Relaxed surfaces of Sc4TiN5 (I4/mmm)

Miller indices refer to the conventional cell with roughly a = 3.2 Å, c = 22.3 Å. A slab's termination, or an adsorbate's site, needn't be the most stable one. Unless it was free, the lattice is the bulk crystal's, which may come from another functional.

A (001) slab (5 N, 4 Sc and 1 Ti atoms), relaxed in RPBE with the first 2 atoms held:
10
Lattice="3.1753 0 0 0 3.1753 0 0 0 23.8244" pbc="T T F"
Sc 1.588 1.588 12
N 0 0 12.058
N 0 0 7.493
Sc 1.588 1.588 7.514
Sc 0 0 9.722
N 1.588 1.588 9.726
Ti 0 0 14.179
N 1.588 1.588 14.205
N 0 0 16.318
Sc 1.588 1.588 16.312

A (001) slab with H added as an adsorbate (1 H, 20 N, 16 Sc and 4 Ti atoms), relaxed in RPBE with the first 24 atoms held:
41
Lattice="6.3506 0 0 0 6.3506 0 0 0 23.8244" pbc="T T F"
N 0 0 6.256
N 3.175 0 6.256
Sc 1.588 1.588 6.263
Sc 4.763 1.588 6.263
N 0 3.175 6.256
N 3.175 3.175 6.256
Sc 1.588 4.763 6.263
Sc 4.763 4.763 6.263
Ti 0 0 8.395
Ti 3.175 0 8.395
N 1.588 1.588 8.369
N 4.763 1.588 8.369
Ti 0 3.175 8.395
Ti 3.175 3.175 8.395
N 1.588 4.763 8.369
N 4.763 4.763 8.369
N 0 0 10.516
N 3.175 0 10.516
N 0 3.175 10.516
N 3.175 3.175 10.516
Sc 1.588 1.588 10.574
Sc 4.763 1.588 10.574
Sc 1.588 4.763 10.574
Sc 4.763 4.763 10.574
Sc 0 0 12.762
Sc 3.175 0 12.827
Sc 0 3.175 12.826
Sc 3.175 3.176 12.785
N 1.579 1.579 12.876
N 4.772 1.579 12.876
N 1.579 4.771 12.876
N 4.771 4.771 12.876
Sc 1.627 1.627 15.029
Sc 4.724 1.627 15.029
Sc 1.626 4.724 15.029
Sc 4.724 4.724 15.029
N 3.175 0.001 15.104
N 0 3.176 15.104
N 3.175 3.176 15.1
N 0 0.002 15.293
H 0 0.007 16.331

A (001) slab with H added as an adsorbate (1 H, 20 N, 16 Sc and 4 Ti atoms), relaxed in RPBE with the first 24 atoms held:
41
Lattice="6.3506 0 0 0 6.3506 0 0 0 23.8244" pbc="T T F"
N 0 0 6.243
N 3.175 0 6.243
N 0 3.175 6.243
N 3.175 3.175 6.243
Sc 1.588 1.588 6.264
Sc 4.763 1.588 6.264
Sc 1.588 4.763 6.264
Sc 4.763 4.763 6.264
Sc 0 0 8.472
Sc 3.175 0 8.472
N 1.588 1.588 8.476
N 4.763 1.588 8.476
Sc 0 3.175 8.472
Sc 3.175 3.175 8.472
N 1.588 4.763 8.476
N 4.763 4.763 8.476
N 0 0 10.808
N 3.175 0 10.808
Sc 1.588 1.588 10.75
Sc 4.763 1.588 10.75
N 0 3.175 10.808
N 3.175 3.175 10.808
Sc 1.588 4.763 10.75
Sc 4.763 4.763 10.75
Ti 0 0 12.837
Ti 3.175 0 12.927
Ti 0 3.175 12.926
Ti 3.175 3.175 12.907
N 1.573 1.574 12.958
N 4.777 1.574 12.958
N 1.573 4.778 12.958
N 4.777 4.778 12.958
N 3.175 0.001 15.096
Sc 1.621 1.622 15.063
Sc 4.73 1.622 15.063
N 0 3.176 15.096
N 3.175 3.177 15.12
Sc 1.621 4.731 15.063
Sc 4.73 4.731 15.063
N 0 0 15.388
H 0 0.001 16.428

A (001) slab with OH added as an adsorbate (1 H, 20 N, 1 O, 16 Sc and 4 Ti atoms), relaxed in RPBE with the first 24 atoms held:
42
Lattice="6.3506 0 0 0 6.3506 0 0 0 23.8244" pbc="T T F"
N 0 0 6.243
N 3.175 0 6.243
N 0 3.175 6.243
N 3.175 3.175 6.243
Sc 1.588 1.588 6.264
Sc 4.763 1.588 6.264
Sc 1.588 4.763 6.264
Sc 4.763 4.763 6.264
Sc 0 0 8.472
Sc 3.175 0 8.472
N 1.588 1.588 8.476
N 4.763 1.588 8.476
Sc 0 3.175 8.472
Sc 3.175 3.175 8.472
N 1.588 4.763 8.476
N 4.763 4.763 8.476
N 0 0 10.808
N 3.175 0 10.808
Sc 1.588 1.588 10.75
Sc 4.763 1.588 10.75
N 0 3.175 10.808
N 3.175 3.175 10.808
Sc 1.588 4.763 10.75
Sc 4.763 4.763 10.75
N 4.762 4.764 12.94
Ti 0.043 0.045 12.955
Ti 3.132 0.043 12.955
N 1.587 1.588 12.962
N 4.764 1.587 12.963
Ti 0.045 3.131 12.955
Ti 3.131 3.132 12.955
N 1.588 4.762 12.963
N 3.191 3.191 14.997
N 6.335 3.19 14.997
Sc 4.763 4.763 15.014
N 3.191 6.335 14.997
N 6.335 6.336 14.997
Sc 4.763 1.588 15.067
Sc 1.587 4.763 15.067
Sc 1.588 1.587 15.397
O 1.589 1.588 17.337
H 1.562 1.585 18.297

A (001) slab with OH added as an adsorbate (1 H, 20 N, 1 O, 16 Sc and 4 Ti atoms), relaxed in RPBE with the first 24 atoms held:
42
Lattice="6.3506 0 0 0 6.3506 0 0 0 23.8244" pbc="T T F"
N 0 0 6.243
N 3.175 0 6.243
N 0 3.175 6.243
N 3.175 3.175 6.243
Sc 1.588 1.588 6.264
Sc 4.763 1.588 6.264
Sc 1.588 4.763 6.264
Sc 4.763 4.763 6.264
Sc 0 0 8.472
Sc 3.175 0 8.472
N 1.588 1.588 8.476
N 4.763 1.588 8.476
Sc 0 3.175 8.472
Sc 3.175 3.175 8.472
N 1.588 4.763 8.476
N 4.763 4.763 8.476
N 0 0 10.808
N 3.175 0 10.808
Sc 1.588 1.588 10.75
Sc 4.763 1.588 10.75
N 0 3.175 10.808
N 3.175 3.175 10.808
Sc 1.588 4.763 10.75
Sc 4.763 4.763 10.75
Ti 3.107 0 12.948
N 4.765 1.628 12.939
N 4.765 4.722 12.939
Ti 0.059 0 12.954
N 1.586 1.583 12.986
Ti 0.051 3.175 12.956
Ti 3.132 3.175 12.954
N 1.586 4.768 12.986
N 3.263 0 14.898
N 6.252 0 14.921
Sc 4.762 1.593 15.015
Sc 4.762 4.757 15.015
N 0.027 3.175 15.07
N 3.153 3.175 15.056
Sc 1.595 1.526 15.251
Sc 1.595 4.825 15.251
O 1.678 0 16.938
H 0.873 0 17.483

A (110) slab (20 N, 16 Sc and 4 Ti atoms), relaxed in RPBE:
40
Lattice="4.4905 0 0 -2.2453 11.1944 0 0 0 21.6358" pbc="T T F"
N 2.245 4.463 7.425
N 0 6.732 7.425
N 0 2.08 7.465
Sc 2.245 2.17 7.504
Sc 0 4.476 7.469
Sc 2.245 6.719 7.469
Sc 0 9.024 7.504
N 2.245 9.114 7.465
N 2.245 0 7.604
Ti 0 0 7.732
N 0 0 9.71
Ti 2.245 0 9.745
Sc 0 2.23 9.715
N 2.245 2.178 9.681
N 0 4.469 9.656
Sc 2.245 4.472 9.673
Sc 0 6.723 9.673
N 2.245 6.725 9.656
N 0 9.017 9.681
Sc 2.245 8.965 9.715
Ti 0 0 11.891
N 2.245 0 11.925
Sc 2.245 2.23 11.921
Sc 0 8.965 11.921
N 0 2.178 11.955
Sc 0 4.472 11.963
N 2.245 4.469 11.98
N 0 6.725 11.98
Sc 2.245 6.723 11.963
N 2.245 9.017 11.955
Ti 2.245 0 13.904
N 0 0 14.032
Sc 0 2.17 14.132
Sc 2.245 9.024 14.132
N 2.245 2.08 14.171
N 0 4.463 14.21
Sc 2.245 4.476 14.167
Sc 0 6.719 14.167
N 2.245 6.732 14.21
N 0 9.114 14.171

A (110) slab with H added as an adsorbate (1 H, 40 N, 32 Sc and 8 Ti atoms), relaxed in RPBE with the first 40 atoms held:
81
Lattice="8.9811 0 0 -2.2453 11.1944 0 0 0 21.6358" pbc="T T F"
N 0 2.08 6.215
N 4.491 2.08 6.215
Sc 0 4.476 6.219
N 2.245 4.463 6.175
Sc 4.491 4.476 6.219
N 6.736 4.463 6.175
N 0 6.732 6.175
Sc 2.245 6.719 6.219
N 4.491 6.732 6.175
Sc 6.736 6.719 6.219
N 2.245 9.114 6.215
N 6.736 9.114 6.215
Sc 2.245 2.17 6.254
Sc 6.736 2.17 6.254
Sc 0 9.024 6.254
Sc 4.491 9.024 6.254
N 2.245 0 6.354
N 6.736 0 6.354
Ti 0 0 6.482
Ti 4.491 0 6.482
N 2.245 2.178 8.431
N 6.736 2.178 8.431
N 0 4.469 8.406
Sc 2.245 4.472 8.423
N 4.491 4.469 8.406
Sc 6.736 4.472 8.423
Sc 0 6.723 8.423
N 2.245 6.725 8.406
Sc 4.491 6.723 8.423
N 6.736 6.725 8.406
N 0 9.017 8.431
N 4.491 9.017 8.431
N 0 0 8.46
Ti 2.245 0 8.495
N 4.491 0 8.46
Ti 6.736 0 8.495
Sc 0 2.23 8.465
Sc 4.491 2.23 8.465
Sc 2.245 8.965 8.465
Sc 6.736 8.965 8.465
Ti 2.244 11.189 10.622
Ti 6.734 11.18 10.623
N 2.248 -0.001 10.668
N 0 2.203 10.717
Sc 2.246 2.221 10.667
N 4.491 2.187 10.7
Sc 6.736 2.222 10.667
Sc 0 4.471 10.675
N 2.236 4.473 10.749
Sc 4.491 4.472 10.685
N 6.746 4.472 10.749
N -0.001 6.711 10.744
Sc 2.247 6.731 10.703
N 4.491 6.725 10.724
Sc 6.734 6.733 10.704
Sc 0.002 8.98 10.654
N 2.245 9.008 10.697
Sc 4.489 8.971 10.657
N 6.735 9.011 10.7
N 4.49 11.192 10.666
Ti 0.02 11.191 12.647
Ti 4.463 11.187 12.645
N -2.237 11.18 12.789
N 2.247 11.188 12.788
Sc -0.001 2.09 12.859
N 2.249 2.077 12.922
N 6.733 2.079 12.922
Sc 4.492 2.152 12.866
Sc 2.323 4.487 12.898
Sc 6.658 4.487 12.898
Sc -0.001 6.826 12.897
Sc 4.491 6.758 12.901
Sc 2.253 9.024 12.869
Sc 6.727 9.033 12.87
N 0.004 9.079 12.916
N 4.487 9.096 12.915
N 4.49 4.465 12.961
N 2.248 6.729 12.964
N 6.732 6.728 12.965
N 0 4.459 13.139
H -0.002 4.465 14.177

A (110) slab with H added as an adsorbate (1 H, 40 N, 32 Sc and 8 Ti atoms), relaxed in RPBE with the first 40 atoms held:
81
Lattice="8.9811 0 0 -2.2453 11.1944 0 0 0 21.6358" pbc="T T F"
N 0 2.08 6.215
N 4.491 2.08 6.215
Sc 0 4.476 6.219
N 2.245 4.463 6.175
Sc 4.491 4.476 6.219
N 6.736 4.463 6.175
N 0 6.732 6.175
Sc 2.245 6.719 6.219
N 4.491 6.732 6.175
Sc 6.736 6.719 6.219
N 2.245 9.114 6.215
N 6.736 9.114 6.215
Sc 2.245 2.17 6.254
Sc 6.736 2.17 6.254
Sc 0 9.024 6.254
Sc 4.491 9.024 6.254
N 2.245 0 6.354
N 6.736 0 6.354
Ti 0 0 6.482
Ti 4.491 0 6.482
N 2.245 2.178 8.431
N 6.736 2.178 8.431
N 0 4.469 8.406
Sc 2.245 4.472 8.423
N 4.491 4.469 8.406
Sc 6.736 4.472 8.423
Sc 0 6.723 8.423
N 2.245 6.725 8.406
Sc 4.491 6.723 8.423
N 6.736 6.725 8.406
N 0 9.017 8.431
N 4.491 9.017 8.431
N 0 0 8.46
Ti 2.245 0 8.495
N 4.491 0 8.46
Ti 6.736 0 8.495
Sc 0 2.23 8.465
Sc 4.491 2.23 8.465
Sc 2.245 8.965 8.465
Sc 6.736 8.965 8.465
Ti 0.068 0 10.624
N 2.246 0 10.653
Ti 4.44 -0.001 10.671
N 6.733 0 10.674
N 0 2.168 10.701
Sc 2.243 2.208 10.693
N 4.485 2.169 10.707
Sc 6.739 2.226 10.672
Sc 0.001 4.473 10.708
N 2.244 4.472 10.722
Sc 4.486 4.468 10.711
N 6.734 4.467 10.725
N -0.001 6.723 10.721
Sc 2.242 6.725 10.711
N 4.489 6.727 10.725
Sc 6.737 6.723 10.707
Sc -0.002 8.986 10.693
N 2.239 9.027 10.707
Sc 4.494 8.968 10.671
N 6.736 9.024 10.702
Ti 6.682 0 12.642
N 4.615 0.001 12.736
N 0.076 -0.001 12.814
Ti 2.112 -0.001 12.905
N 2.234 2.133 12.895
N 6.739 2.081 12.91
Sc -0.007 2.194 12.895
Sc 4.48 2.172 12.901
N -0.002 4.459 12.948
Sc 2.241 4.464 12.908
N 4.493 4.458 12.948
Sc 6.733 4.48 12.911
Sc 0 6.729 12.908
N 2.249 6.743 12.948
Sc 4.483 6.715 12.911
N 6.733 6.73 12.948
Sc 2.235 9.022 12.901
Sc 6.728 9 12.895
N -0.012 9.062 12.895
N 4.494 9.112 12.911
H 2.393 0 14.666

A (110) slab with OH added as an adsorbate (1 H, 40 N, 1 O, 32 Sc and 8 Ti atoms), relaxed in RPBE with the first 40 atoms held:
82
Lattice="8.9811 0 0 -2.2453 11.1944 0 0 0 21.6358" pbc="T T F"
N 0 2.08 6.215
N 4.491 2.08 6.215
Sc 0 4.476 6.219
N 2.245 4.463 6.175
Sc 4.491 4.476 6.219
N 6.736 4.463 6.175
N 0 6.732 6.175
Sc 2.245 6.719 6.219
N 4.491 6.732 6.175
Sc 6.736 6.719 6.219
N 2.245 9.114 6.215
N 6.736 9.114 6.215
Sc 2.245 2.17 6.254
Sc 6.736 2.17 6.254
Sc 0 9.024 6.254
Sc 4.491 9.024 6.254
N 2.245 0 6.354
N 6.736 0 6.354
Ti 0 0 6.482
Ti 4.491 0 6.482
N 2.245 2.178 8.431
N 6.736 2.178 8.431
N 0 4.469 8.406
Sc 2.245 4.472 8.423
N 4.491 4.469 8.406
Sc 6.736 4.472 8.423
Sc 0 6.723 8.423
N 2.245 6.725 8.406
Sc 4.491 6.723 8.423
N 6.736 6.725 8.406
N 0 9.017 8.431
N 4.491 9.017 8.431
N 0 0 8.46
Ti 2.245 0 8.495
N 4.491 0 8.46
Ti 6.736 0 8.495
Sc 0 2.23 8.465
Sc 4.491 2.23 8.465
Sc 2.245 8.965 8.465
Sc 6.736 8.965 8.465
Ti -2.183 11.193 10.638
N 6.738 0 10.672
N 0.002 2.17 10.702
Sc 2.246 2.198 10.704
N 4.486 2.169 10.706
Sc 6.74 2.227 10.666
Sc 0.004 4.473 10.704
N 2.246 4.47 10.721
Sc 4.486 4.47 10.707
N 6.736 4.468 10.722
N 0 6.724 10.722
Sc 2.242 6.725 10.709
N 4.49 6.726 10.723
Sc 6.738 6.723 10.705
Sc 0 8.994 10.696
N 2.241 9.027 10.707
Sc 4.494 8.967 10.667
N 6.736 9.023 10.702
N 0.003 11.193 10.666
Ti 2.199 11.191 10.659
Ti 6.68 0.002 12.638
N 4.619 0 12.744
N -2.185 11.19 12.781
N 2.237 2.143 12.917
N 6.74 2.084 12.908
Sc -0.009 2.193 12.881
Sc 4.489 2.173 12.884
N -0.002 4.462 12.947
Sc 2.243 4.463 12.906
N 4.496 4.462 12.946
Sc 6.735 4.48 12.906
Sc 0.002 6.725 12.907
N 2.248 6.742 12.948
Sc 4.484 6.712 12.907
N 6.735 6.732 12.947
Sc 2.249 9.022 12.895
Sc 6.717 8.998 12.889
N -0.011 9.078 12.899
N 4.493 9.108 12.909
Ti -0.129 11.164 13.011
O 0.037 11.146 14.919
H 2.279 0.832 15.324

A (110) slab with OH added as an adsorbate (1 H, 40 N, 1 O, 32 Sc and 8 Ti atoms), relaxed in RPBE with the first 40 atoms held:
82
Lattice="8.9811 0 0 -2.2453 11.1944 0 0 0 21.6358" pbc="T T F"
N 0 2.08 6.215
N 4.491 2.08 6.215
Sc 0 4.476 6.219
N 2.245 4.463 6.175
Sc 4.491 4.476 6.219
N 6.736 4.463 6.175
N 0 6.732 6.175
Sc 2.245 6.719 6.219
N 4.491 6.732 6.175
Sc 6.736 6.719 6.219
N 2.245 9.114 6.215
N 6.736 9.114 6.215
Sc 2.245 2.17 6.254
Sc 6.736 2.17 6.254
Sc 0 9.024 6.254
Sc 4.491 9.024 6.254
N 2.245 0 6.354
N 6.736 0 6.354
Ti 0 0 6.482
Ti 4.491 0 6.482
N 2.245 2.178 8.431
N 6.736 2.178 8.431
N 0 4.469 8.406
Sc 2.245 4.472 8.423
N 4.491 4.469 8.406
Sc 6.736 4.472 8.423
Sc 0 6.723 8.423
N 2.245 6.725 8.406
Sc 4.491 6.723 8.423
N 6.736 6.725 8.406
N 0 9.017 8.431
N 4.491 9.017 8.431
N 0 0 8.46
Ti 2.245 0 8.495
N 4.491 0 8.46
Ti 6.736 0 8.495
Sc 0 2.23 8.465
Sc 4.491 2.23 8.465
Sc 2.245 8.965 8.465
Sc 6.736 8.965 8.465
Ti -2.244 11.192 10.641
Ti 2.243 11.191 10.64
N 6.736 0 10.668
N 0.001 2.168 10.698
Sc 2.242 2.24 10.672
N 4.49 2.173 10.698
Sc 6.739 2.238 10.671
Sc 0 4.513 10.742
N 2.242 4.468 10.733
Sc 4.491 4.483 10.713
N 6.738 4.468 10.734
N 0 6.73 10.654
Sc 2.211 6.723 10.743
N 4.49 6.727 10.714
Sc 6.77 6.722 10.743
Sc 0 8.925 10.692
N 2.243 9.021 10.708
Sc 4.49 8.951 10.669
N 6.738 9.02 10.708
N 0 11.191 10.663
Ti 6.741 0.001 12.646
Ti -0.001 11.181 12.644
N 4.496 -0.001 12.76
N 6.726 11.193 12.761
N 2.248 2.081 12.911
N 6.733 2.071 12.91
Sc 0.004 2.183 12.883
Sc 4.487 2.172 12.878
N -0.001 4.42 12.947
Sc 2.248 4.482 12.928
N 4.491 4.45 12.944
Sc 6.733 4.483 12.928
N 2.28 6.731 12.933
Sc 4.49 6.717 12.908
N 6.701 6.73 12.933
Sc 2.249 9.019 12.897
Sc 6.732 9.017 12.897
N 4.491 9.122 12.91
N 0 9.175 12.9
Sc 0 6.707 13.319
O 0.003 6.84 15.246
H -0.016 6.823 16.206

A (110) slab with OH added as an adsorbate (1 H, 40 N, 1 O, 32 Sc and 8 Ti atoms), relaxed in RPBE with the first 40 atoms held:
82
Lattice="8.9811 0 0 -2.2453 11.1944 0 0 0 21.6358" pbc="T T F"
N 0 2.08 6.215
N 4.491 2.08 6.215
Sc 0 4.476 6.219
N 2.245 4.463 6.175
Sc 4.491 4.476 6.219
N 6.736 4.463 6.175
N 0 6.732 6.175
Sc 2.245 6.719 6.219
N 4.491 6.732 6.175
Sc 6.736 6.719 6.219
N 2.245 9.114 6.215
N 6.736 9.114 6.215
Sc 2.245 2.17 6.254
Sc 6.736 2.17 6.254
Sc 0 9.024 6.254
Sc 4.491 9.024 6.254
N 2.245 0 6.354
N 6.736 0 6.354
Ti 0 0 6.482
Ti 4.491 0 6.482
N 2.245 2.178 8.431
N 6.736 2.178 8.431
N 0 4.469 8.406
Sc 2.245 4.472 8.423
N 4.491 4.469 8.406
Sc 6.736 4.472 8.423
Sc 0 6.723 8.423
N 2.245 6.725 8.406
Sc 4.491 6.723 8.423
N 6.736 6.725 8.406
N 0 9.017 8.431
N 4.491 9.017 8.431
N 0 0 8.46
Ti 2.245 0 8.495
N 4.491 0 8.46
Ti 6.736 0 8.495
Sc 0 2.23 8.465
Sc 4.491 2.23 8.465
Sc 2.245 8.965 8.465
Sc 6.736 8.965 8.465
N 2.243 0.004 10.649
Ti 8.956 0 10.636
N -0.005 2.176 10.703
Sc 2.246 2.241 10.667
N 4.492 2.173 10.7
Sc 6.734 2.234 10.676
Sc 0.004 4.501 10.732
N 2.246 4.455 10.709
Sc 4.501 4.478 10.706
N 6.747 4.472 10.737
N 0.007 6.735 10.717
Sc 2.234 6.733 10.723
N 4.511 6.725 10.713
Sc 6.764 6.73 10.737
Sc 0.01 8.947 10.685
N 2.236 9.027 10.698
Sc 4.465 8.952 10.685
N 6.72 9.026 10.697
Ti 2.247 11.157 10.655
N 4.478 11.187 10.677
Ti -0.004 11.191 12.627
Ti 4.459 11.183 12.663
N 8.953 0.01 12.755
N 2.33 6.653 12.835
N -0.077 9.216 12.819
N 2.236 11.172 12.782
N 2.243 2.088 12.902
N 6.729 2.071 12.917
Sc 0 2.174 12.883
Sc 4.489 2.173 12.878
N 4.511 4.447 12.943
Sc 2.262 4.476 12.901
Sc 6.751 4.49 12.929
Sc 4.496 6.704 12.904
Sc 6.716 9.037 12.869
N 4.466 9.111 12.934
N 0.013 4.47 12.976
N 6.763 6.739 12.973
Sc 0.064 6.753 13.126
Sc 2.192 8.951 13.099
O 1.122 7.893 14.787
H 0.513 8.522 15.209

A (110) slab (40 N, 32 Sc and 8 Ti atoms), relaxed in RPBE with the first 40 atoms held:
80
Lattice="8.9811 0 0 -2.2453 11.1944 0 0 0 21.6358" pbc="T T F"
N 0 2.08 6.215
N 4.491 2.08 6.215
Sc 0 4.476 6.219
N 2.245 4.463 6.175
Sc 4.491 4.476 6.219
N 6.736 4.463 6.175
N 0 6.732 6.175
Sc 2.245 6.719 6.219
N 4.491 6.732 6.175
Sc 6.736 6.719 6.219
N 2.245 9.114 6.215
N 6.736 9.114 6.215
Sc 2.245 2.17 6.254
Sc 6.736 2.17 6.254
Sc 0 9.024 6.254
Sc 4.491 9.024 6.254
N 2.245 0 6.354
N 6.736 0 6.354
Ti 0 0 6.482
Ti 4.491 0 6.482
N 2.245 2.178 8.431
N 6.736 2.178 8.431
N 0 4.469 8.406
Sc 2.245 4.472 8.423
N 4.491 4.469 8.406
Sc 6.736 4.472 8.423
Sc 0 6.723 8.423
N 2.245 6.725 8.406
Sc 4.491 6.723 8.423
N 6.736 6.725 8.406
N 0 9.017 8.431
N 4.491 9.017 8.431
N 0 0 8.46
Ti 2.245 0 8.495
N 4.491 0 8.46
Ti 6.736 0 8.495
Sc 0 2.23 8.465
Sc 4.491 2.23 8.465
Sc 2.245 8.965 8.465
Sc 6.736 8.965 8.465
Ti 0.006 0 10.632
Ti 4.495 0 10.634
N 2.241 0 10.67
N 6.732 0 10.67
N -0.001 2.179 10.703
Sc 2.247 2.23 10.668
N 4.49 2.179 10.703
Sc 6.738 2.231 10.668
Sc 0.001 4.471 10.708
N 2.246 4.469 10.729
Sc 4.491 4.471 10.709
N 6.737 4.469 10.729
N 0.001 6.725 10.729
Sc 2.246 6.723 10.708
N 4.491 6.725 10.729
Sc 6.737 6.723 10.708
Sc 0.002 8.964 10.668
N 2.244 9.015 10.703
Sc 4.493 8.964 10.668
N 6.735 9.015 10.703
Ti 2.189 0 12.652
Ti 6.683 0 12.652
N 0.057 0 12.777
N 4.549 0 12.777
N 2.246 2.08 12.919
N 6.737 2.08 12.919
Sc -0.002 2.175 12.878
Sc 4.489 2.175 12.879
Sc 2.246 4.478 12.912
Sc 6.736 4.478 12.912
Sc 0.001 6.716 12.912
Sc 4.491 6.716 12.912
Sc 2.243 9.02 12.879
Sc 6.734 9.019 12.878
N 0.001 9.115 12.919
N 4.492 9.114 12.919
N 0.003 4.462 12.958
N 4.493 4.461 12.958
N 2.248 6.733 12.958
N 6.738 6.733 12.958

A (001) slab with O added as an adsorbate (20 N, 1 O, 16 Sc and 4 Ti atoms), relaxed in RPBE with the first 16 atoms held:
41
Lattice="6.3506 0 0 0 6.3506 0 0 0 23.8244" pbc="T T F"
N 0 0 6.243
N 3.175 0 6.243
N 0 3.175 6.243
N 3.175 3.175 6.243
Sc 1.588 1.588 6.264
Sc 4.763 1.588 6.264
Sc 1.588 4.763 6.264
Sc 4.763 4.763 6.264
Sc 0 0 8.472
Sc 3.175 0 8.472
N 1.588 1.588 8.476
N 4.763 1.588 8.476
Sc 0 3.175 8.472
Sc 3.175 3.175 8.472
N 1.588 4.763 8.476
N 4.763 4.763 8.476
Sc 1.588 1.596 10.737
Sc 1.588 4.755 10.737
N 0 0 10.796
N 3.176 0 10.796
Sc 4.763 1.59 10.782
N 0.011 3.175 10.816
N 3.164 3.175 10.816
Sc 4.763 4.761 10.782
Ti 0.092 0 12.974
Ti 3.083 0 12.974
N 1.588 1.577 12.979
N 4.763 1.649 12.952
Ti 0.066 3.175 13.026
Ti 3.11 3.175 13.026
N 4.763 4.702 12.952
N 1.588 4.773 12.979
N 3.302 0 14.866
N 6.224 0 14.866
Sc 4.763 1.594 15.036
N 3.178 3.175 15.046
N 6.348 3.175 15.046
Sc 4.763 4.756 15.036
Sc 1.588 1.449 15.4
Sc 1.588 4.901 15.4
O 1.588 0 16.753

A (001) slab (20 N, 16 Sc and 4 Ti atoms), relaxed in RPBE with the first 16 atoms held:
40
Lattice="6.3506 0 0 0 6.3506 0 0 0 23.8244" pbc="T T F"
N 0 0 6.243
N 3.175 0 6.243
N 0 3.175 6.243
N 3.175 3.175 6.243
Sc 1.588 1.588 6.264
Sc 4.763 1.588 6.264
Sc 1.588 4.763 6.264
Sc 4.763 4.763 6.264
Sc 0 0 8.472
Sc 3.175 0 8.472
N 1.588 1.588 8.476
N 4.763 1.588 8.476
Sc 0 3.175 8.472
Sc 3.175 3.175 8.472
N 1.588 4.763 8.476
N 4.763 4.763 8.476
N 0 0 10.807
N 3.175 0 10.807
Sc 1.588 1.588 10.75
Sc 4.763 1.588 10.75
N 0 3.175 10.807
N 3.175 3.175 10.807
Sc 1.588 4.763 10.75
Sc 4.763 4.763 10.75
Ti 0 0 12.927
Ti 3.175 0 12.927
Ti 0 3.175 12.928
Ti 3.175 3.175 12.928
N 1.588 1.588 12.954
N 4.763 1.588 12.954
N 1.588 4.763 12.954
N 4.763 4.763 12.954
N 0 0 15.068
N 3.175 0 15.068
Sc 1.588 1.587 15.061
Sc 4.763 1.588 15.061
N 0 3.175 15.067
N 3.175 3.175 15.067
Sc 1.588 4.763 15.061
Sc 4.763 4.763 15.061

A (110) slab with O added as an adsorbate (40 N, 1 O, 32 Sc and 8 Ti atoms), relaxed in RPBE with the first 40 atoms held:
81
Lattice="8.9811 0 0 -2.2453 11.1944 0 0 0 21.6358" pbc="T T F"
N 0 2.083 6.217
N 4.491 2.083 6.217
Sc 0 4.477 6.221
N 2.245 4.463 6.178
Sc 4.491 4.477 6.221
N 6.736 4.463 6.178
N 0 6.731 6.178
Sc 2.245 6.718 6.221
N 4.491 6.731 6.178
Sc 6.736 6.718 6.221
N 2.245 9.112 6.217
N 6.736 9.112 6.217
Sc 2.245 2.171 6.255
Sc 6.736 2.171 6.255
Sc 0 9.023 6.255
Sc 4.491 9.023 6.255
N 2.245 0 6.354
N 6.736 0 6.354
Ti 0 0 6.483
Ti 4.491 0 6.483
N 2.245 2.178 8.431
N 6.736 2.178 8.431
N 0 4.469 8.406
Sc 2.245 4.471 8.423
N 4.491 4.469 8.406
Sc 6.736 4.471 8.423
Sc 0 6.723 8.423
N 2.245 6.725 8.406
Sc 4.491 6.723 8.423
N 6.736 6.725 8.406
N 0 9.017 8.431
N 4.491 9.017 8.431
N 0 0 8.461
Ti 2.245 0 8.496
N 4.491 0 8.461
Ti 6.736 0 8.496
Sc 0 2.23 8.465
Sc 4.491 2.23 8.465
Sc 2.245 8.964 8.465
Sc 6.736 8.964 8.465
N 6.737 0 10.584
N 2.246 0 10.689
Ti 4.545 -0.001 10.675
Ti 8.926 0 10.677
N -0.004 2.158 10.707
Sc 2.246 2.226 10.677
N 4.495 2.157 10.706
Sc 6.736 2.185 10.727
Sc -0.005 4.471 10.714
N 2.246 4.466 10.721
Sc 4.496 4.473 10.718
N 6.736 4.471 10.715
N 0 6.728 10.721
Sc 2.25 6.724 10.713
N 4.491 6.724 10.715
Sc 6.731 6.721 10.718
Sc 0 8.968 10.677
N 2.25 9.036 10.706
Sc 4.491 9.009 10.727
N 6.732 9.038 10.706
Ti 2.246 -0.001 12.652
N 0.038 0 12.763
N 4.453 -0.001 12.765
N 2.245 2.083 12.91
Sc -0.001 2.182 12.91
Sc 4.492 2.181 12.911
N 6.737 2.193 12.909
Sc 6.732 4.449 12.92
N 0.009 4.465 12.937
Sc 2.249 4.482 12.912
N 4.482 4.456 12.936
Sc -0.003 6.714 12.912
N 2.237 6.729 12.937
Sc 4.494 6.746 12.92
N 6.745 6.739 12.936
Sc 2.246 9.012 12.91
N 4.49 9.001 12.909
Sc 6.735 9.013 12.912
N 0.001 9.109 12.909
Ti 6.736 0 13.271
O 6.739 0 14.932

A (001) slab with N added as an adsorbate (21 N, 16 Sc and 4 Ti atoms), relaxed in RPBE with the first 24 atoms held:
41
Lattice="6.3506 0 0 0 6.3506 0 0 0 23.8244" pbc="T T F"
N 0 0 6.243
N 3.175 0 6.243
N 0 3.175 6.243
N 3.175 3.175 6.243
Sc 1.588 1.588 6.264
Sc 4.763 1.588 6.264
Sc 1.588 4.763 6.264
Sc 4.763 4.763 6.264
Sc 0 0 8.472
Sc 3.175 0 8.472
N 1.588 1.588 8.476
N 4.763 1.588 8.476
Sc 0 3.175 8.472
Sc 3.175 3.175 8.472
N 1.588 4.763 8.476
N 4.763 4.763 8.476
N 0 0 10.808
N 3.175 0 10.808
Sc 1.588 1.588 10.75
Sc 4.763 1.588 10.75
N 0 3.175 10.808
N 3.175 3.175 10.808
Sc 1.588 4.763 10.75
Sc 4.763 4.763 10.75
Ti 0.001 0.001 12.937
Ti 3.175 0 12.92
Ti 0 3.175 12.95
Ti 3.174 3.175 12.937
N 1.609 1.566 12.961
N 4.741 1.566 12.961
N 1.609 4.784 12.961
N 4.741 4.784 12.961
N 6.35 3.176 14.828
N 0 0 15.028
N 3.175 3.175 15.028
N 3.175 0 15.083
Sc 1.59 1.585 15.121
Sc 4.759 1.584 15.12
Sc 1.591 4.767 15.12
Sc 4.758 4.768 15.119
N 0.002 3.173 16.189
